Relaxed structures from a DFT study of these cases:
- tricarbonyl(1,3-cyclohexadiene)ruthenium adsorbed on amorphous HfO2 with 6.7 OH per nm²
- the reaction Ru(chd)(CO)3 → Ru(chd)(CO)2* + CO (Ru(chd)(CO)3 = tricarbonyl(1,3-cyclohexadiene)ruthenium) on amorphous HfO2 with 6.7 OH per nm²
- the reaction O-H* + Ru(chd)(CO)3 → O-Ru(CO)3(chd·H)* (Ru(chd)(CO)3 = tricarbonyl(1,3-cyclohexadiene)ruthenium) on amorphous HfO2 with 6.7 OH per nm²

They can include metastable forms and reference structures, such as a clean host or a free molecule. Learned potentials proposed many of the starting structures, and made any amorphous part.

A slab (C8H22Hf28O65Ru), relaxed in r2SCAN+rVV10 with the first 49 atoms held:
124
Lattice="11.0452 0 0 -0.3012 10.8186 0 0 0 35" pbc="T T F"
H 3.936 6.808 6
O 4.146 7.474 6.655
H 0.503 1.544 7.021
H 2.618 3.776 7.006
O 1.034 0.885 7.479
O 1.971 3.436 7.627
H 6.892 8.544 7.691
O 1.544 9.102 7.87
O 9.528 8.735 8.066
Hf 3.057 7.979 8.209
H 4.377 10.627 8.22
O 2.018 6.307 8.3
O 4.565 9.685 8.312
O 6.901 8.256 8.61
Hf -0.088 9.996 8.558
O 10.165 4.413 8.75
Hf 2.333 1.742 8.914
O 4.261 1.958 8.916
Hf 1.026 4.792 8.981
H 6.879 6.044 8.958
O 9.872 0.572 9.287
O 6.962 5.309 9.578
O 7.57 2.533 9.751
Hf 8.725 8.243 9.782
O 1.72 0.124 9.932
Hf 5.617 9.168 10.042
O 1.548 3.061 10.13
Hf 8.717 4.309 10.109
O 3.958 7.954 10.117
Hf 5.618 2.347 10.356
O 9.403 6.454 10.39
O 10.53 9.066 10.431
O 5.564 0.263 10.567
Hf 8.797 1.012 10.78
O 7.66 9.826 10.836
O 0.983 5.385 10.872
O 5.046 4.194 10.951
O 6.887 7.56 10.973
O 9.74 2.813 11.216
Hf 6.206 5.764 11.69
O 1.466 8.172 11.661
Hf 0.732 10.249 11.7
Hf -0.152 6.857 11.828
Hf 0.517 3.438 11.92
O 7.726 4.499 11.956
O 4.279 2.08 12.061
O 6.846 1.814 12.203
Hf 3.387 7.977 12.179
O 5.192 9.052 12.168
O 9.974 0.163 12.243
O 0.995 1.48 12.332
O 4.177 6.115 12.333
Hf 5.161 0.298 12.639
O 10.29 5.045 12.591
O 2.807 10.18 12.554
Hf 4.027 3.995 12.776
O 9.395 8.097 12.785
Hf 7.373 8.711 12.755
O 2.085 3.899 13.158
O 6.733 6.891 13.471
O 6.684 10.463 13.531
Hf 7.479 3.124 13.61
O 5.778 4.247 13.61
O 0.463 9.897 13.716
O 0.376 6.877 13.915
Hf 10.791 1.065 13.969
O 8.852 1.712 14.239
O -0.078 3.156 14.188
O 3.01 8.112 14.242
O 4.445 0.134 14.545
Hf 10.21 5.146 14.577
Hf 10.153 8.585 14.726
O 8.268 4.696 14.802
Hf 2.248 10.082 14.755
H 5.794 4.851 14.933
O 7.938 8.762 14.856
O 3.196 5.229 15.021
O 1.567 1.226 15.061
O 6.565 1.869 15.127
Hf 1.837 3.322 15.147
Hf 7.943 0.147 15.191
O 3.886 2.868 15.204
O 9.653 10.509 15.323
Hf 7.405 6.686 15.371
Hf 1.91 6.808 15.37
O 9.445 6.834 15.619
O 0.736 5.052 15.802
O 5.872 5.298 15.851
O 0.983 8.626 15.856
Hf 4.888 1.376 16.058
O 3.1 10.709 16.712
Hf 4.152 4.715 16.8
O 6.221 10.668 16.796
O 6.577 7.653 16.939
H 6.071 9.713 16.958
O 10.11 2.403 17.084
O 2.331 3.587 17.219
O 2.918 6.479 17.181
C 9.244 1.696 17.393
H 8.873 8.844 17.358
H 2.484 10.803 17.444
H 5.99 7.118 17.499
O 4.915 2.833 17.589
H 1.624 4.132 17.584
H -0.152 10.322 17.648
H 3.106 6.942 18.001
C 9.008 9.506 18.207
Ru 8.091 0.595 18.379
H 5.164 2.854 18.515
O 4.902 5.57 18.48
C 10.43 9.9 18.543
H -0.042 8.995 18.778
H 5.626 5.17 18.968
H 7.216 8.656 19.112
C 7.211 2.033 19.165
C 8.031 9.363 19.225
H 0.317 0.955 19.451
C 10.766 0.077 19.711
O 6.808 2.933 19.778
C 9.365 0.523 20.079
C 8.034 10.335 20.247
H -0.108 10.45 20.595
H 9.323 1.367 20.761
H 7.289 10.35 21.032

A slab (C9H22Hf28O66Ru), relaxed in r2SCAN+rVV10 with the first 49 atoms held:
126
Lattice="11.0452 0 0 -0.3012 10.8186 0 0 0 35" pbc="T T F"
H 3.936 6.808 6
O 4.147 7.473 6.655
H 0.503 1.544 7.021
H 2.618 3.776 7.005
O 1.034 0.885 7.479
O 1.971 3.436 7.627
H 6.892 8.544 7.691
O 1.544 9.102 7.869
O 9.528 8.735 8.066
Hf 3.057 7.979 8.209
H 4.377 10.627 8.22
O 2.018 6.307 8.3
O 4.565 9.685 8.311
O 6.901 8.257 8.61
Hf -0.088 9.996 8.559
O 10.165 4.413 8.75
Hf 2.333 1.742 8.914
O 4.261 1.958 8.916
Hf 1.026 4.792 8.981
H 6.879 6.044 8.958
O 9.872 0.572 9.287
O 6.962 5.309 9.578
O 7.571 2.533 9.751
Hf 8.725 8.243 9.782
O 1.72 0.124 9.932
Hf 5.617 9.168 10.042
O 1.548 3.061 10.13
Hf 8.717 4.309 10.109
O 3.958 7.954 10.117
Hf 5.618 2.347 10.356
O 9.403 6.454 10.389
O 10.53 9.066 10.431
O 5.564 0.263 10.567
Hf 8.797 1.012 10.78
O 7.66 9.826 10.836
O 0.983 5.385 10.872
O 5.046 4.194 10.951
O 6.887 7.56 10.973
O 9.74 2.813 11.216
Hf 6.206 5.764 11.69
O 1.466 8.172 11.661
Hf 0.733 10.249 11.7
Hf -0.152 6.857 11.828
Hf 0.517 3.438 11.92
O 7.726 4.499 11.956
O 4.279 2.079 12.061
O 6.846 1.814 12.203
Hf 3.387 7.977 12.179
O 5.192 9.052 12.168
O 9.971 0.158 12.248
O 0.986 1.483 12.339
O 4.178 6.114 12.334
O 2.798 10.169 12.546
Hf 5.171 0.302 12.637
O 10.295 5.038 12.599
Hf 7.388 8.709 12.748
Hf 4.023 4 12.759
O 9.408 8.096 12.78
O 2.087 3.874 13.168
O 6.766 6.874 13.476
O 6.693 10.461 13.506
Hf 7.471 3.129 13.619
O 5.757 4.251 13.622
O 0.459 9.899 13.723
O 0.389 6.866 13.918
Hf 10.789 1.063 13.982
O 8.857 1.723 14.218
O -0.078 3.156 14.239
O 3.015 8.099 14.241
O 4.417 0.157 14.519
Hf 10.202 5.154 14.585
Hf 10.157 8.594 14.738
O 8.266 4.686 14.822
O 7.964 8.778 14.835
Hf 2.248 10.082 14.751
H 5.753 4.901 14.94
O 3.185 5.178 15.047
O 1.564 1.222 15.072
O 6.558 1.874 15.09
Hf 7.929 0.15 15.166
Hf 1.846 3.326 15.17
O 3.877 2.838 15.346
Hf 7.371 6.734 15.388
Hf 1.924 6.793 15.364
O 9.649 10.515 15.369
O 9.428 6.852 15.6
O 0.721 5.056 15.84
O 5.836 5.334 15.866
O 0.991 8.603 15.868
Hf 4.941 1.29 16.093
O 6.205 7.91 16.592
O 6.182 10.629 16.65
H 6.054 9.646 16.75
O 3.1 10.66 16.707
Hf 4.173 4.597 16.821
H 5.37 7.51 16.856
O 8.747 1.508 17.154
O 3.046 6.499 17.153
O 2.321 3.563 17.268
H 2.468 10.752 17.424
O 5.093 2.755 17.61
H 1.655 4.111 17.697
O 7.917 5.852 17.745
C 8.643 2.25 18.027
H 2.923 6.881 18.024
H 5.729 2.977 18.297
C 8.091 4.919 18.39
O 4.899 5.168 18.629
H 5.009 6.088 18.877
Ru 8.488 3.427 19.503
C 10.338 3.834 19.754
O 0.397 4.082 19.928
H 6.371 1.543 20.109
H 5.825 4.022 20.399
C 7.043 2.213 20.634
H 8.679 0.829 20.767
C 6.728 3.583 20.815
C 8.359 1.827 21.05
C 7.776 4.367 21.396
H 7.625 5.442 21.393
H 9.983 2.184 22.392
C 8.903 2.338 22.367
C 8.56 3.822 22.57
H 9.468 4.413 22.702
H 8.487 1.733 23.182
H 7.97 3.958 23.484
